Relaxed surfaces of La3Si4Co4I (I-4m2)

Miller indices refer to the conventional cell with roughly a = 4.0 Å, c = 30.7 Å. A slab's termination, or an adsorbate's site, needn't be the most stable one. Unless it was free, the lattice is the bulk crystal's, which may come from another functional.

A (001) slab (8 Co, 2 I, 6 La and 8 Si atoms, net moment 0.1 μB), relaxed in r2SCAN:
24
Lattice="5.6266 0 0 0 5.7415 0 0 0 30.9753" pbc="T T F"
I 1.407 1.435 7.944
La 0.035 0.036 10.591
La 2.778 2.835 10.591
Si 5.61 2.891 11.87
Si 2.83 5.721 11.87
Co 1.407 1.435 12.956
Co 4.22 1.435 12.975
Co 1.407 4.306 12.984
Co 4.22 4.306 13.009
Si 0.005 0.008 14.076
Si 2.808 2.863 14.076
La 2.812 0 15.488
La 0.001 2.871 15.488
Si 2.808 2.878 16.9
Si 0.005 5.734 16.9
Co 1.407 1.435 17.992
Co 4.22 1.435 17.966
Co 1.407 4.306 18.019
Co 4.22 4.306 18
Si 2.83 0.02 19.105
Si 5.61 2.85 19.105
La 2.778 2.907 20.385
La 0.035 5.705 20.385
I 1.407 4.306 23.031

A (101) slab (24 Co, 6 I, 18 La and 24 Si atoms), relaxed in r2SCAN with the first 24 atoms held:
72
Lattice="8.0388 0 0 -1.9691 15.4664 0 0 0 27.0678" pbc="T T F"
I 1.847 6.559 11.805
I 5.867 6.559 11.805
La -0.163 9.296 12.163
La 3.857 9.296 12.163
Co 1.847 11.679 12.475
Co 5.867 11.679 12.475
Si -0.163 12.757 12.617
Si 3.857 12.757 12.617
Si 1.807 0.099 12.985
Si 5.826 0.099 12.985
Co 3.816 1.184 13.127
Co 7.836 1.184 13.127
La 1.807 3.56 13.438
La 5.826 3.56 13.438
Si 1.807 10.311 14.323
Si 5.826 10.311 14.323
Co -0.203 11.411 14.467
Co 3.816 11.411 14.467
La 1.807 13.9 14.793
La 5.826 13.9 14.793
Co 1.766 0.916 15.118
Co 5.785 0.916 15.118
Si -0.244 2.023 15.263
Si 3.776 2.023 15.263
I 1.835 8.19 6.784
I 5.854 8.191 6.783
La -0.182 10.518 7.913
La 3.838 10.518 7.913
Si -0.111 13.415 8.603
Si 3.909 13.415 8.603
Co 1.902 12.391 8.791
Co 5.922 12.391 8.791
Si 1.862 0.559 8.937
Si 5.882 0.559 8.937
La 1.827 3.48 9.166
La 5.847 3.48 9.166
Co -0.142 1.564 9.372
Co 3.878 1.564 9.372
Si 1.873 10.854 10.388
Si 5.892 10.854 10.388
Co -0.127 11.945 10.499
Co 3.892 11.945 10.499
La 1.877 14.455 10.78
La 5.896 14.455 10.78
Co 1.853 1.468 11.143
Co 5.873 1.468 11.143
Si -0.167 2.567 11.358
Si 3.852 2.567 11.358
I 1.782 6.039 16.266
I 5.801 6.039 16.266
La -0.223 8.927 16.411
La 3.797 8.927 16.411
Co 1.775 11.27 16.429
Co 5.794 11.27 16.429
Si -0.223 12.376 16.518
Si 3.796 12.376 16.518
Si -0.226 14.916 16.852
Si 3.793 14.916 16.852
Co 3.74 0.549 17.051
Co 7.76 0.549 17.051
La 1.743 2.735 17.583
La 5.763 2.735 17.583
Co -0.262 11.081 18.258
Co 3.757 11.081 18.258
Si 1.752 10.25 18.513
Si 5.771 10.25 18.513
Co 1.705 0.245 18.874
Co 5.725 0.245 18.874
La 1.831 13.375 18.977
La 5.851 13.375 18.977
Si 3.719 1.039 19.341
Si 7.738 1.039 19.341

A (116) slab (24 Co, 6 I, 18 La and 24 Si atoms, net moment 0.7 μB), relaxed in r2SCAN with the first 24 atoms held:
72
Lattice="5.7415 0 0 0 17.5044 0 0 0 29.4019" pbc="T T F"
Si 2.871 0.898 12.749
Si 2.871 6.667 12.786
Co 4.306 2.548 13.447
Co 1.435 2.554 13.443
La 0 17.275 13.37
La 0 5.426 13.469
Co 1.435 8.297 13.494
Co 4.306 8.303 13.491
I 4.306 14.178 13.469
La 0 11.081 13.568
Si 2.871 4.185 14.151
Si 2.871 9.954 14.188
Si 0 2.254 15.214
Si 0 8.023 15.25
La 2.871 1.127 15.834
Co 1.435 3.905 15.911
Co 4.306 3.911 15.908
La 2.871 6.782 15.933
I 1.435 15.534 15.933
Co 1.435 9.66 15.955
Co 4.306 9.654 15.958
La 2.871 12.437 16.032
Si 0 5.541 16.616
Si 0 11.31 16.653
Si 2.861 15.666 7.765
Si 2.865 3.688 7.972
I 4.467 10.974 8.14
La 0.008 14.691 8.201
La 5.732 2.432 8.362
La 5.695 7.812 8.522
Co 1.572 17.215 8.738
Co 4.139 17.211 8.742
Co 1.528 5.34 8.763
Co 4.194 5.354 8.76
Si 2.861 1.504 9.247
Si 2.849 7.047 9.328
Si 5.724 17.032 10.298
Si 5.731 5.173 10.365
I 1.353 12.779 10.769
La 2.838 15.881 10.877
Co 1.416 1.179 11.016
Co 4.31 1.191 11.01
La 2.894 9.67 10.993
La 2.865 4.013 11.065
Co 1.401 6.895 11.062
Co 4.33 6.901 11.054
Si 5.737 2.823 11.663
Si 0.004 8.576 11.709
Si 2.874 3.632 17.693
Si 2.867 9.385 17.739
Co 1.459 5.307 18.348
Co 4.272 5.313 18.34
La 5.736 8.195 18.337
La 0.023 2.538 18.409
Co 1.439 11.017 18.392
Co 4.287 11.029 18.386
La 5.709 13.832 18.525
I 4.223 16.933 18.632
Si 2.86 7.035 19.037
Si 2.854 12.68 19.104
Si 5.719 5.161 20.074
Si 5.731 10.704 20.155
Co 1.323 6.854 20.642
Co 4.399 6.868 20.639
Co 1.268 12.502 20.66
Co 4.443 12.498 20.664
La 2.825 4.396 20.88
La 2.861 9.776 21.04
La 2.879 15.021 21.201
I 1.596 1.234 21.262
Si 5.736 8.52 21.43
Si 5.731 14.046 21.637

A (105) slab (32 Co, 8 I, 24 La and 32 Si atoms, net moment 0.7 μB), relaxed in r2SCAN with the first 44 atoms held:
96
Lattice="8.0388 0 0 -1.8066 18.3332 0 0 0 30.2293" pbc="T T F"
Co -0.041 9.627 12.327
Co 3.979 9.627 12.327
Si 2.05 16.957 12.325
Si 6.07 16.957 12.325
La -0.081 6.521 12.695
La 3.938 6.521 12.695
Si 0 14.012 12.798
Si 4.019 14.012 12.798
Co 2.01 14.928 13.397
Co 6.029 14.928 13.397
La 1.969 11.727 13.703
La 5.989 11.727 13.703
Co 1.928 8.531 14.011
Co 5.948 8.531 14.011
I 1.847 2.01 14.543
I 5.867 2.01 14.543
Si -0.081 9.441 14.607
Si 3.938 9.441 14.607
La 0 16.932 14.711
La 4.019 16.932 14.711
Si 1.888 6.496 15.08
Si 5.907 6.496 15.08
Co -0.041 13.821 15.075
Co 3.979 13.821 15.075
Co -0.122 7.425 15.688
Co 3.898 7.425 15.688
Si 1.969 14.755 15.686
Si 5.989 14.755 15.686
La -0.163 4.319 16.056
La 3.857 4.319 16.056
Si -0.081 11.81 16.159
Si 3.938 11.81 16.159
Co 1.928 12.725 16.759
Co 5.948 12.725 16.759
La 1.888 9.524 17.064
La 5.907 9.524 17.064
Co 1.847 6.329 17.373
Co 5.867 6.329 17.373
I -0.041 18.14 17.904
I 3.979 18.14 17.904
Si -0.163 7.239 17.969
Si 3.857 7.239 17.969
La -0.081 14.73 18.072
La 3.938 14.73 18.072
I 6.012 7.236 7.383
Si 2.019 11.292 8.457
Si 6.035 11.482 8.479
La 4.039 9.05 9.239
La -0.064 9.061 9.239
Co 4.02 11.749 9.208
Co 0.022 11.759 9.201
Si 0.068 16.565 9.44
Si 4.083 16.571 9.44
La 2.03 14.053 10.125
La 6.045 14.115 10.17
Co 2.08 17.13 10.169
Co 6.101 17.14 10.166
Co 6.031 10.838 10.73
Co 2.008 10.842 10.754
I 1.939 4.257 11.021
I 5.96 4.235 11.072
La 1.837 0.721 11.16
La 5.857 0.724 11.169
Si -0.007 11.729 11.389
Si 4.011 11.724 11.393
Si 1.968 8.744 11.699
Si 5.986 8.752 11.718
Co 0.05 16.037 11.741
Co 4.062 16.04 11.741
Si 1.828 4.296 18.325
Si 5.849 4.296 18.323
Co -0.112 11.587 18.419
Co 3.853 11.571 18.423
Co -0.19 5.2 18.979
Co 3.828 5.2 18.98
Si 5.89 12.327 18.956
Si 1.881 12.566 19.09
Si -0.144 9.498 19.366
Si 3.845 9.486 19.371
La -0.184 2.304 19.603
La 3.839 2.306 19.584
Co 1.845 10.439 20
Co 5.858 10.361 20.007
Co 1.805 4.172 20.512
Co 5.827 4.178 20.512
La 1.841 7.226 20.634
La 5.86 7.214 20.652
I 5.916 15.137 21.039
Si 3.818 4.744 21.281
Si -0.196 4.752 21.281
Co -0.175 9.482 21.549
La -0.161 12.132 21.479
La 3.878 12.125 21.488
Co 3.848 9.483 21.558
Si 5.861 9.933 22.348
Si 1.837 9.951 22.326

A (103) slab (24 Co, 6 I, 18 La and 24 Si atoms), relaxed in r2SCAN with the first 24 atoms held:
72
Lattice="8.0388 0 0 2.1316 16.4775 0 0 0 25.8239" pbc="T T F"
Si 1.807 7.228 11.588
Si 5.826 7.228 11.588
Si 3.857 12.65 11.56
Si 7.876 12.65 11.56
I 1.766 2.726 11.977
I 5.785 2.726 11.977
Co 3.816 8.261 11.994
Co 7.836 8.261 11.994
Co 1.847 13.668 11.96
Co 5.867 13.668 11.96
La 3.857 15.898 12.837
La 7.876 15.898 12.837
La 1.807 10.597 12.912
La 5.826 10.597 12.912
La 3.776 5.296 12.987
La 7.795 5.296 12.987
Co 3.816 12.927 13.828
Co 7.836 12.927 13.828
Co 1.766 7.532 13.866
Co 5.785 7.532 13.866
Si 1.807 13.966 14.236
Si 5.826 13.966 14.236
Si 3.776 8.544 14.264
Si 7.795 8.544 14.264
Si 3.896 14.46 7.84
Si 7.916 14.46 7.84
Si 1.863 9.069 7.883
Si 5.882 9.069 7.883
I 1.835 4.286 8.103
I 5.854 4.286 8.103
Co 3.877 9.604 8.5
Co 7.897 9.604 8.5
Co 5.911 15.186 8.46
Co 9.93 15.186 8.46
La 1.729 0.765 8.951
La 5.748 0.765 8.951
La 1.853 12.155 8.978
La 5.872 12.155 8.978
La 3.837 6.878 9.096
La 7.857 6.878 9.096
Co 1.849 9.076 10.201
Co 5.868 9.076 10.201
Co 3.878 14.459 10.177
Co 7.897 14.459 10.177
Si 3.848 10.093 10.634
Si 7.867 10.093 10.634
Si 5.878 15.488 10.623
Si 9.897 15.488 10.623
Si 1.753 5.736 15.223
Si 5.772 5.736 15.223
Si 3.789 11.093 15.175
Si 7.809 11.093 15.175
Co 1.771 12.114 15.609
Co 5.79 12.114 15.609
Co 3.754 6.767 15.669
Co 7.774 6.767 15.669
I 1.745 1.241 16.431
I 5.765 1.241 16.431
La 3.8 14.172 16.668
La 7.819 14.172 16.668
La 3.769 4.078 16.938
La 7.788 4.078 16.938
La 1.761 9.107 16.876
La 5.78 9.107 16.876
Co 3.773 11.524 17.321
Co 7.792 11.524 17.321
Co 1.732 6.133 17.383
Co 5.752 6.133 17.383
Si 3.747 6.85 18.013
Si 7.766 6.85 18.013
Si 1.767 12.167 17.958
Si 5.786 12.167 17.958

A (118) slab (24 Co, 6 I, 18 La and 24 Si atoms), relaxed in r2SCAN with the first 26 atoms held:
72
Lattice="5.6266 0 0 -2.8133 19.1581 0 0 0 29.1275" pbc="T T F"
Si 0 13.409 12.116
I 4.22 1.836 12.416
Si 2.813 9.421 12.716
La 0 4.907 12.922
Co 1.407 7.69 13.213
Co 4.22 7.685 13.209
Si 2.813 15.173 13.437
La 0 10.555 13.565
Si 2.813 5.936 13.693
Co -1.407 13.424 13.92
Co 1.407 13.419 13.917
La 0 16.203 14.208
Si 2.813 11.688 14.414
I 1.407 0.115 14.714
Si 0 7.7 15.014
La 2.813 3.186 15.22
Co 1.407 5.964 15.507
Co 4.22 5.97 15.511
Si 0 13.452 15.735
La 2.813 8.834 15.863
Si 0 4.216 15.991
Co -1.407 11.699 16.214
Co 1.407 11.704 16.218
La 2.813 14.482 16.506
Si 0 9.968 16.712
I 1.407 17.553 17.012
I 2.888 6.82 7.236
La -0.001 8.725 8.309
Si 2.81 13.053 8.291
Co -1.454 11.328 8.782
Co 1.453 11.326 8.782
La -0.004 14.197 8.78
Si 2.801 18.585 8.931
Si 2.815 9.652 9.237
La 2.81 0.431 9.558
Co -1.515 16.887 9.578
Co 1.488 16.882 9.576
Si 2.804 15.044 9.844
I 1.453 3.606 9.93
Si 0 11.239 10.486
La 2.784 6.643 10.59
Co -1.387 9.446 10.939
Co 1.389 9.438 10.935
Si -0.017 16.928 11.235
La 2.812 12.321 11.348
Si -0.009 7.655 11.369
Co -1.403 15.148 11.634
Co 1.391 15.158 11.641
La 2.786 17.951 11.981
Si 2.81 5.977 17.333
La -0.025 1.452 17.459
Co 1.403 4.25 17.803
Co 4.209 4.24 17.796
Si 2.802 11.714 18.05
La -0.003 7.088 18.08
Si 2.796 2.478 18.207
Co -1.427 9.941 18.488
Co 1.423 9.934 18.486
La -0.032 12.691 18.805
Si 2.811 8.14 18.934
Si -0.009 4.357 19.599
I -1.256 15.695 19.69
Co 1.3 2.515 19.87
Co 4.298 2.517 19.872
La 0.001 18.978 19.865
Si -0.001 9.925 20.257
Si -0.012 0.807 20.5
La 2.807 5.255 20.624
Co 1.323 8.124 20.615
Co 4.296 8.128 20.617
Si -0.007 6.384 21.135
La 2.81 10.453 21.106
